Relaxed point defects in HfZr4N (C2/c)

Each is one defect in a periodic cell, named by the atoms that it adds and removes. Nearby atoms may have rearranged, and its site needn't be the most stable one. Unless it was free, the lattice is the bulk crystal's, which may come from another functional.

One interstitial B atom (BHf12N12Zr48), relaxed in r2SCAN with the lattice free:
73
Lattice="5.6379 8.4732 5.9562 -5.615 8.4634 -5.9639 -14.3054 -0.0193 -0.0138" pbc="T T T"
Zr -17.3 8 -5.049
Hf -6.011 8.932 -4.498
Zr -16.229 10.807 -3.974
Zr -9.043 8.036 -3.944
B -14.08 9.949 -3.56
Zr -4.868 6.113 -3.288
Zr -11.971 8.931 -3.312
Zr -4.847 11.776 -3.293
N -2.843 7.038 -2.994
N -9.95 9.875 -3.012
N -2.797 12.673 -2.975
Zr -7.934 5.132 -2.689
Zr -15.126 7.981 -2.683
Zr -7.911 10.784 -2.707
Zr -10.887 6.045 -2.057
Zr -10.835 11.7 -2.052
Zr -3.726 3.227 -2.049
Zr -3.762 8.856 -2.033
Hf -6.772 2.321 -1.539
Hf -13.92 5.139 -1.499
Hf -6.785 7.981 -1.522
Hf -6.755 13.612 -1.51
Hf -13.908 10.774 -1.397
Zr -9.843 3.213 -0.992
Zr -2.666 6.041 -0.967
Zr -9.829 8.863 -0.97
Zr -2.667 11.672 -0.956
Zr -9.803 14.504 -0.971
Zr -12.805 2.292 -0.339
Zr -5.599 5.176 -0.337
Zr -12.791 7.911 -0.281
Zr -5.625 10.789 -0.311
Zr -12.765 13.593 -0.314
Zr -5.596 16.421 -0.335
N -10.76 1.378 -0.03
N -3.572 4.225 -0.021
N -10.732 7.03 -0.023
N -3.592 9.855 -0.013
N -10.72 12.68 -0.024
N -3.557 15.506 -0.018
Zr -8.71 0.488 0.275
Zr -1.539 3.299 0.278
Zr -8.686 6.13 0.272
Zr -1.559 8.929 0.31
Zr -8.678 11.765 0.273
Zr -1.521 14.592 0.282
Zr -4.476 2.398 0.916
Zr -11.629 5.199 0.929
Zr -4.501 8.034 0.935
Zr -11.629 10.857 0.927
Zr -4.477 13.685 0.931
Hf -7.515 3.319 1.369
Hf -0.376 6.088 1.491
Hf -7.541 8.923 1.47
Hf -0.393 11.755 1.501
Hf -7.518 14.548 1.457
Zr -3.432 5.221 2.007
Zr -10.583 8.023 2.008
Zr -3.439 10.86 2.01
Zr -10.572 13.68 2.001
Zr -6.388 11.777 2.648
Zr -6.377 6.12 2.655
Zr 0.775 8.956 2.674
N -4.333 7.046 2.969
N 2.815 9.869 2.969
N -4.337 12.688 2.953
Zr -2.287 7.958 3.242
Zr -9.466 5.165 3.262
Zr -9.452 10.776 3.255
Zr 1.91 6.044 3.915
Zr -5.261 8.867 3.889
Hf -8.305 7.957 4.447
Zr 2.967 8.869 4.995
